Relaxed point defects in Ga2Te3 (Cc)

Each is one defect in a periodic cell, named by the atoms that it adds and removes. Nearby atoms may have rearranged, and its site needn't be the most stable one. Unless it was free, the lattice is the bulk crystal's, which may come from another functional.

Ga in place of one Te atom (Ga21Te29, charge -3), loosely relaxed in r2SCAN+rVV10:
50
Lattice="-9.5476 0 6.8385 -8.5289 -6.317 -6.8104 8.5289 -6.317 6.8104" pbc="T T T"
Ga -8.222 -5.319 -3.886
Ga -9.581 -7.279 -3.439
Te -6.441 -5.248 -1.752
Te -13.245 -5.257 -0.889
Te -5.866 -9.396 -0.726
Te -9.406 -7.351 -0.699
Te -2.258 -7.175 -0.714
Te -2.356 -3.034 -0.74
Ga -7.174 -3.283 -0.211
Ga -10.842 -5.235 0.007
Ga -3.28 -9.466 0.062
Ga -4.175 -5.155 0.096
Ga 0.319 -11.526 0.45
Te -14.403 -7.399 2.433
Te -7.121 -7.375 2.431
Te 0.053 -7.347 2.508
Te -7.091 -3.404 2.514
Te -3.502 -1.146 2.477
Te 0.079 -3.326 2.641
Te -3.507 -9.586 2.703
Te -10.557 -5.332 2.662
Te -10.766 -9.63 2.767
Te -3.183 -5.381 2.815
Ga -0.895 -9.61 3.441
Ga -4.747 -7.374 3.424
Ga 2.425 -7.391 3.406
Ga -4.562 -3.256 3.444
Ga 2.601 -3.195 3.425
Ga -8.174 -9.5 3.455
Ga -12.051 -7.378 3.514
Ga -11.777 -3.106 3.489
Te -8.313 -5.252 5.837
Te -0.992 -5.222 5.831
Te 2.796 -7.375 6.043
Te -7.974 -1.007 6.037
Te -8.237 -9.288 6.091
Te -1.23 -9.245 6.109
Te -4.398 -7.217 6.064
Te 6.44 -5.287 6.128
Te -4.706 -3.01 6.124
Ga -5.698 -9.367 6.805
Ga 1.355 -5.271 6.849
Ga -5.973 -5.224 6.845
Ga -9.363 -3.105 6.822
Ga -2.159 -3.173 6.904
Te -2.16 -7.325 9.273
Te -5.783 -9.554 9.439
Te 1.695 -5.37 9.49
Te -5.591 -5.345 9.493
Ga 0.212 -7.481 10.21

Ga in place of one Te atom (Ga21Te29, charge -2, atomic moments summing to 0.6 μB), loosely relaxed in r2SCAN+rVV10:
50
Lattice="-9.5476 0 6.8385 -8.5289 -6.317 -6.8104 8.5289 -6.317 6.8104" pbc="T T T"
Ga -8.164 -5.337 -3.897
Ga -9.503 -7.309 -3.392
Te -6.251 -5.196 -1.441
Te -13.236 -5.248 -0.905
Te -2.184 -7.27 -0.763
Te -5.891 -9.365 -0.72
Te -9.386 -7.345 -0.669
Te -2.414 -3.039 -0.738
Ga -3.891 -5.263 -0.099
Ga -7.154 -3.166 -0.094
Ga -10.841 -5.232 0.006
Ga -3.32 -9.531 0.074
Ga 0.294 -11.53 0.433
Te -7.151 -7.393 2.427
Te -14.451 -7.37 2.463
Te 0.031 -7.332 2.52
Te -3.428 -1.081 2.488
Te -3.338 -5.363 2.594
Te -7.112 -3.348 2.585
Te -3.458 -9.61 2.715
Te -10.562 -5.346 2.663
Te 0.074 -3.367 2.68
Te -10.788 -9.653 2.753
Ga -4.779 -7.425 3.396
Ga 2.411 -7.365 3.398
Ga -4.564 -3.17 3.413
Ga 2.607 -3.205 3.427
Ga -0.812 -9.607 3.475
Ga -8.201 -9.505 3.461
Ga -12.064 -7.406 3.45
Ga -11.841 -3.15 3.466
Te -8.321 -5.263 5.846
Te -1.04 -5.23 5.856
Te 2.805 -7.315 6.049
Te -4.388 -7.207 6.03
Te -8.249 -9.29 6.089
Te -1.194 -9.241 6.136
Te 6.442 -5.291 6.061
Te -4.699 -2.995 6.088
Te -8.007 -1.028 6.06
Ga -5.701 -9.361 6.777
Ga -5.965 -5.213 6.821
Ga 1.324 -5.244 6.834
Ga -2.166 -3.16 6.904
Ga -9.377 -3.138 6.863
Te -2.234 -7.345 9.306
Te -5.848 -9.556 9.415
Te 1.644 -5.375 9.481
Te -5.585 -5.341 9.47
Ga 0.145 -7.458 10.247
